Relaxed structures: amorphous As15Te85

A learned potential made each cell by melting and quenching, and set its density. DFT then relaxed only the atoms.

A cell of the glass (12 As and 68 Te atoms), relaxed in r2SCAN-D3:
80
Lattice="14.0451 0 0 0 14.0451 0 0 0 14.0451" pbc="T T T"
Te 11.637 9.246 0.583
Te 6.873 10.654 0.676
Te 5.289 0.243 0.791
Te 0.658 3.58 0.79
Te 13.148 1.189 1.067
Te 4.262 5.506 1.122
Te 11.287 5.24 1.233
Te 1.676 12.412 1.22
Te 7.228 3.672 1.257
Te 9.565 2.139 1.376
Te 11.436 12.484 1.473
Te 1.483 7.64 1.714
As 8.591 7.43 2.38
Te 3.816 1.706 2.546
As 3.505 11 2.474
As 5.649 12.319 2.454
As 13.697 4.979 2.76
Te 8.871 0.156 3.126
Te 4.827 7.441 3.076
Te 13.934 9.6 3.102
Te 8.769 10.011 3.112
As 10.874 7.017 3.256
As 1.004 13.613 3.458
Te 5.909 3.25 3.747
As 12.442 3.209 4.01
Te 12.601 12.562 3.993
Te 2.126 4.861 4.294
Te 7.117 6.485 4.329
Te 2.669 11.995 4.808
Te 10.496 4.99 4.915
Te 10.901 9.556 5.113
Te 6.501 9.832 5.212
Te 8.155 1.694 5.354
Te 0.532 2.936 5.48
Te 6.852 12.581 5.509
Te 1.007 9.223 5.619
Te 3.656 0.852 6.005
Te 13.176 7.102 6.011
Te 4.405 3.486 6.686
Te 13.587 14.002 6.843
Te 4.024 6.969 6.983
Te 9.218 8.775 7.153
Te 9.966 0.577 7.32
Te 4.45 9.795 7.305
As 0.099 5.654 7.955
Te 8.298 12.51 7.961
Te 2.072 13.786 8.006
Te 8.505 3.629 8.226
Te 12.285 11.415 8.17
Te 11.919 4.293 8.392
Te 6.156 2.266 8.769
Te 7.834 6.249 9.105
Te 1.893 3.548 9.17
Te 1.671 8.928 9.247
Te 11.057 8.963 9.199
Te 5.105 6.232 9.45
Te 6.118 9.56 9.827
As 14.009 7.054 10.029
Te 0.355 11.264 9.953
Te 5.688 12.274 10.088
Te 12.986 0.925 10.621
Te 3.276 1.474 10.551
As 12.638 3.569 10.826
Te 1.901 5.583 11.158
Te 9.812 0.569 11.293
Te 7.076 1.117 11.511
As 9.278 11.139 11.493
Te 10.506 6.44 11.779
Te 3.373 12.17 11.809
Te 10.269 3.606 11.958
Te 6.61 4.089 12.046
Te 7.954 9.019 12.187
Te 11.782 10.572 12.228
Te 0.603 0.653 12.77
Te 4.137 3.02 12.795
Te 5.568 6.69 13.04
Te 1.48 8.46 13.113
Te 3.899 9.942 13.366
As 12.386 6.875 13.525
Te 8.582 12.725 13.52

A cell of the glass (12 As and 68 Te atoms), relaxed in r2SCAN-D3:
80
Lattice="14.0451 0 0 0 14.0451 0 0 0 14.0451" pbc="T T T"
Te 7.343 10.776 0.228
Te 9.078 7.016 0.259
Te 2.844 13.823 0.606
Te 0.671 4.604 0.665
Te 6.362 7.375 0.791
Te 12.667 13.098 0.807
As 9.62 9.517 0.874
Te 2.148 11.1 1.025
Te 8.716 0.843 1.229
Te 6.139 5.01 2.213
Te 11.808 2.059 2.357
Te 5.8 10.473 2.584
Te 0.493 2.421 2.839
As 3.161 6.682 2.795
Te 0.726 7.687 2.838
Te 10.982 4.7 2.977
Te 13.84 11.939 3.085
As 8.938 9.386 3.229
Te 9.451 12.042 3.211
Te 3.812 2.389 3.277
Te 4.875 12.974 3.466
Te 11.291 8.472 3.836
As 6.996 0.201 4.363
As 9.011 3.851 4.475
Te 2.846 4.673 4.53
Te 7.335 5.913 4.506
Te 11.635 12.23 4.847
Te 4.296 7.763 4.905
As 0.568 8.959 5.114
Te 2.83 10.259 5.09
Te 13.894 1.432 5.499
Te 5.758 2.224 5.575
Te 12.758 4.855 5.802
Te 0.948 12.783 5.876
As 7.693 12.74 6.199
Te 7.208 9.421 6.343
Te 10.894 8.049 6.54
Te 9.579 0.441 6.724
Te 1.169 6.913 6.689
Te 10.13 4.159 6.844
Te 1.899 2.65 7.056
Te 10.032 10.556 7.428
Te 3.736 0.661 7.577
Te 7.789 2.304 7.825
Te 7.57 7.147 7.929
Te 4.436 4.808 8.125
Te 5.266 10.714 8.129
As 6.45 13.046 8.317
Te 13.474 4.324 8.539
Te 1.787 8.942 8.688
Te 1.48 13.216 8.654
As 5.104 7.313 8.826
Te 12.544 10.958 8.757
Te 12.567 1.29 9.338
As 8.587 12.515 9.65
Te 12.155 6.553 9.792
Te 10.379 2.706 10.298
Te 9.499 8.255 10.345
Te 3.116 11.275 10.338
Te 5.142 3.413 10.468
Te 1.954 6.861 10.611
Te 11.914 12.858 10.667
Te 7.553 4.804 10.793
Te 7.75 10.456 11.027
As 8.164 0.35 11.277
Te 2.026 2.433 11.263
Te 5.792 7.062 11.372
Te 11.799 9.12 11.723
As 13.1 5.303 12.027
Te 5.829 13.454 12.074
Te 4.366 9.653 12.356
Te 11.414 3.352 12.755
Te 1.886 8.426 12.878
Te 2.803 4.502 12.992
Te 0.758 0.768 13.133
Te 9.892 13.467 13.084
Te 5.351 1.861 13.346
Te 0.014 11.05 13.329
Te 7.951 2.859 13.464
Te 12.415 7.213 13.704

A cell of the glass (12 As and 68 Te atoms), relaxed in r2SCAN-D3:
80
Lattice="14.0451 0 0 0 14.0451 0 0 0 14.0451" pbc="T T T"
As 10.306 1.403 0.623
Te 4.14 12.217 0.835
Te 8.575 11.739 0.894
Te 2.598 6.293 1.204
Te 12.881 9.189 1.654
Te 0.716 13.983 1.847
Te 11.535 5.053 1.944
Te 1.26 3.703 2.085
Te 6.376 4.361 2.092
Te 8.118 7.977 2.196
Te 4.797 1.995 2.285
Te 1.444 9.846 2.268
Te 5.529 7.576 2.904
Te 6.708 13.192 3
Te 10.607 12.638 3.07
Te 8.895 2.084 3.642
Te 9.32 6.01 3.773
Te 2.619 13.953 3.834
Te 11.5 10.098 3.86
Te 13.678 4.969 3.981
Te 2.141 7.986 4.26
Te 7.757 10.986 4.359
Te 5.016 10.023 4.5
Te 12.423 0.218 4.758
As 11.095 2.55 4.972
Te 2.842 3.885 5.048
Te 1.349 11.787 5.217
Te 6.812 2.529 5.38
Te 5.533 0.02 5.529
Te 11.527 6.776 5.695
Te 4.369 5.951 5.951
Te 7.96 7.977 6.262
Te 0.989 8.959 6.669
Te 7.818 12.458 7.01
As 4.476 9.382 7.056
Te 0.018 2.017 7.204
As 10.181 2.105 7.296
Te 10.352 11.151 7.258
Te 12.088 13.274 7.478
Te 13.716 6.689 7.59
Te 8.349 4.012 7.671
As 10.125 7.793 7.705
As 4.376 11.766 7.836
Te 3.88 2.206 7.927
As 1.817 3.906 7.887
Te 1.782 12.329 7.881
As 12.073 3.509 8.117
As 6.617 9.088 8.314
Te 3.424 6.396 8.595
Te 6.905 0.019 9.311
Te 9.732 5.738 9.357
Te 6.006 6.703 9.457
Te 12.671 9.924 9.612
Te 4.517 10.721 10.225
Te 9.887 0.94 10.287
Te 1.025 4.221 10.493
Te 12.785 12.535 10.509
Te 12.131 2.581 10.62
Te 1.114 9.419 10.632
Te 4.217 1.88 10.667
Te 8.671 11.088 10.807
Te 1.472 1.583 11.079
As 6.366 12.344 11.299
As 8.026 2.442 11.431
Te 12.087 6.618 11.753
Te 8.162 8.554 11.798
Te 0.364 7.754 12.743
Te 3.652 4.845 13.066
Te 3.626 8.197 13.067
Te 12.165 12.144 13.225
As 9.331 13.608 13.24
Te 7.003 0.837 13.263
Te 9.591 3.598 13.284
Te 6.601 4.719 13.491
Te 10.16 7.62 13.502
Te 12.685 1.02 13.633
Te 5.569 10.173 13.598
Te 1.511 12.233 13.78
Te 3.264 2.128 13.953
Te 13.47 3.975 14.012

A cell of the glass (12 As and 68 Te atoms), relaxed in r2SCAN-D3:
80
Lattice="14.0451 0 0 0 14.0451 0 0 0 14.0451" pbc="T T T"
Te 11.989 11.029 0.422
Te 10.451 2.57 0.502
Te 2.91 0.746 0.781
Te 2.386 11.963 1.219
Te 7.619 2.749 1.358
Te 9.297 6.801 1.732
Te 9.095 12.699 1.709
Te 3.27 4.461 1.753
Te 2.464 8.834 1.837
Te 13.709 8.771 1.912
Te 13.988 2.678 2.12
Te 5.822 5.367 2.071
Te 13.329 5.956 2.13
Te 13.12 0.021 2.444
Te 6.813 13.908 2.594
Te 10.734 8.983 3.211
Te 8.108 10.062 3.537
Te 4.953 7.547 3.668
Te 3.154 12.846 3.789
Te 8.175 3.656 3.995
Te 10.889 3.418 4.067
Te 5.704 11.786 4.267
Te 11.182 0.506 4.435
Te 0.869 6.153 4.432
Te 4.78 2.491 4.888
Te 11.555 11.368 5.041
Te 0.284 11.552 5.027
Te 10.823 6.775 5.293
Te 7.12 8.055 5.253
Te 1.098 2.014 5.651
As 13.648 4.443 5.848
Te 2.933 9.087 5.776
Te 7.992 0.339 6.126
Te 4.651 4.755 6.444
Te 4.001 0.423 6.668
Te 12.045 8.607 7.135
Te 12.897 0.97 7.187
As 1.009 10.203 7.194
Te 7.358 4.972 7.284
Te 8.655 10.778 7.359
Te 10.812 4.942 7.525
As 9.256 2.026 7.65
As 6.056 11.295 7.705
Te 1.001 5.3 7.868
Te 4.429 8.177 7.949
As 2.183 2.881 7.976
As 6.256 13.773 7.972
Te 2.226 12.148 8.56
Te 12.101 11.308 9.042
As 11.876 6.765 9.07
Te 7.402 2.93 9.255
Te 10.714 0.607 9.456
Te 0.376 1.682 9.506
Te 2.36 8.026 9.838
Te 9.144 11.4 10.039
Te 4.13 4.542 10.216
Te 9.56 7.305 10.234
Te 6.197 11.337 10.347
Te 4.094 0.357 10.784
Te 11.354 3.082 10.774
Te 2.551 10.59 10.93
As 13.317 12.502 11.128
As 12.704 8.984 11.16
Te 6.343 8.022 11.386
Te 8.159 0.738 11.61
Te 1.978 4.087 11.897
Te 13.983 6.825 11.861
Te 6.077 5.335 12.035
Te 1.727 0.75 12.305
As 9.177 3.133 12.315
As 10.512 8.619 12.32
As 13.959 10.58 12.61
Te 11.403 13.188 12.759
Te 5.699 0.85 13.045
Te 13.19 2.779 13.422
Te 4.467 8.836 13.47
Te 8.217 11 13.597
Te 10.979 6.371 13.69
Te 2.326 6.225 13.764
Te 5.506 11.45 13.918

A cell of the glass (12 As and 68 Te atoms), relaxed in r2SCAN-D3:
80
Lattice="14.0451 0 0 0 14.0451 0 0 0 14.0451" pbc="T T T"
Te 10.609 2.169 0.54
Te 9.187 7.478 0.487
Te 5.412 8.507 0.801
Te 8.342 12.367 0.788
Te 5.489 1.857 0.883
Te 11.482 6.064 1.131
Te 0.387 8.624 1.19
As 13.089 10.872 1.274
Te 1.919 13.301 1.454
Te 6.624 4.978 1.79
Te 11.031 9.726 2.442
Te 0.727 5.237 2.668
Te 4.485 12.941 2.689
Te 13.803 2.66 2.805
As 3.818 2.063 2.968
Te 3.462 4.762 3.072
Te 2.307 9.463 3.147
As 9.386 11.667 3.121
Te 12.061 13.743 3.301
As 8.282 6.257 3.437
Te 0.234 11.913 3.435
Te 10.363 4.672 3.509
Te 7.53 9.822 3.552
Te 6.079 2.376 4.436
Te 7.153 13.85 4.441
As 12.91 7.673 4.979
Te 3.769 11.706 5.119
Te 4.949 7.39 5.215
Te 1.959 0.344 5.49
Te 1.341 8.342 5.546
Te 0.219 2.591 5.564
Te 11.568 9.913 5.59
Te 7.009 5.658 5.718
Te 11.44 13.324 6.134
Te 8.249 9.447 6.194
Te 11.259 1.987 6.608
Te 8.496 2.592 6.701
As 3.985 3.332 6.802
As 5.666 9.436 6.767
Te 5.984 13.138 6.877
Te 10.399 5.311 7.152
Te 12.855 6.657 7.399
Te 1.912 4.824 7.626
As 3.157 1.128 7.734
Te 2.122 10.761 7.715
Te 11.81 9.57 8.432
Te 7.738 0.701 8.722
Te 5.582 3.968 8.813
Te 1.062 2.271 8.901
Te 3.713 6.578 9.098
Te 10.967 12.171 9.108
Te 6.117 8.457 9.158
Te 9.063 6.472 9.266
Te 1.583 8.496 9.288
Te 8.295 10.98 9.487
Te 3.936 12.023 9.533
Te 9.539 2.712 10.538
Te 1.038 13.806 10.744
Te 4.806 2.035 10.8
Te 12.495 0.874 11.035
Te 6.936 12.865 11.012
As 3.946 9.842 11.083
Te 10.596 5.379 11.343
Te 14.041 11.252 11.471
As 3.122 3.922 11.596
Te 13.465 3.82 11.709
Te 0.589 6.443 11.736
Te 9.145 9.319 11.679
Te 6.518 5.729 11.882
Te 12.437 7.832 12.706
Te 8.485 1.725 12.892
Te 2.33 10.98 12.877
Te 5.703 10.636 12.978
Te 10.223 11.494 13.023
Te 4.079 0.095 13.295
Te 1.508 2.742 13.254
As 4.528 4.946 13.397
Te 3.226 7.265 13.628
As 8.306 5.112 13.698
Te 12.251 0.112 13.801

A cell of the glass (12 As and 68 Te atoms), relaxed in r2SCAN-D3:
80
Lattice="14.0451 0 0 0 14.0451 0 0 0 14.0451" pbc="T T T"
Te 5.329 2.41 0.229
Te 11.232 7.201 0.228
Te 8.116 2.325 0.303
Te 4.823 7.178 0.274
Te 11.839 9.953 0.669
Te 12.834 13.121 0.959
Te 1.978 8.832 1.174
Te 8.636 10.419 1.387
As 5.684 4.206 2.135
Te 6.225 9.067 2.143
Te 10.449 13.919 2.2
Te 6.482 13.31 2.304
As 0.17 3.081 2.551
Te 11.553 3.438 2.62
As 7.951 3.302 2.738
Te 8.44 7.198 2.678
Te 0.729 5.642 2.934
Te 13.775 9.162 2.901
Te 11.283 6.168 2.982
Te 3.798 13.526 2.996
Te 0.171 13.142 3.408
Te 3.895 3.142 3.706
Te 7.647 1.051 4.111
As 3.116 5.632 4.092
Te 8.772 11.264 4.183
Te 3.44 9.223 4.311
Te 11.779 0.1 4.762
Te 7.016 5.924 4.805
Te 11.28 10.292 4.878
Te 4.167 11.805 5.155
Te 1.031 8.738 5.545
Te 0.191 2.03 5.849
Te 9.483 4.867 5.792
As 10.13 8.124 5.952
Te 12.962 4.604 6.345
Te 6.635 9.722 6.444
As 2.397 5.51 6.468
Te 1.211 12.464 6.567
Te 9.864 1.568 6.714
Te 2.576 2.927 6.938
Te 4.942 5.549 7.281
Te 12.267 7.45 7.307
Te 6.226 1.961 7.391
Te 9.412 13.032 7.443
Te 6.555 13.265 7.47
Te 8.867 9.191 8.009
Te 12.953 13.151 8.061
Te 3.018 13.82 8.234
Te 4.713 8.843 8.285
Te 8.9 4.86 8.502
Te 12.431 10.438 8.574
As 12.568 3.539 8.742
As 11.213 5.518 9.584
Te 0.72 7.06 9.904
Te 1.445 10.132 9.991
Te 5.019 11.144 9.981
Te 6.067 2.672 10.106
Te 0.596 4.128 10.184
Te 4.041 5.34 10.184
As 10.202 2.066 10.347
Te 1.265 14.024 10.395
Te 6.266 6.999 10.661
Te 7.954 0.905 11.134
As 11.638 10.67 11.089
Te 10.662 8.19 11.318
Te 7.952 11.622 11.316
Te 11.706 0.26 11.549
As 3.561 9.647 11.616
As 3.105 1.327 11.765
Te 10.332 4.272 11.828
Te 4.915 13.514 12.33
Te 13.896 10.303 12.418
Te 8.209 9.157 12.483
Te 0.988 7.262 12.826
Te 3.028 5.233 12.993
Te 6.988 5.865 13.077
Te 9.923 12.897 13.154
Te 3.483 11.441 13.61
Te 1.722 0.793 13.948
Te 13.997 2.895 13.947
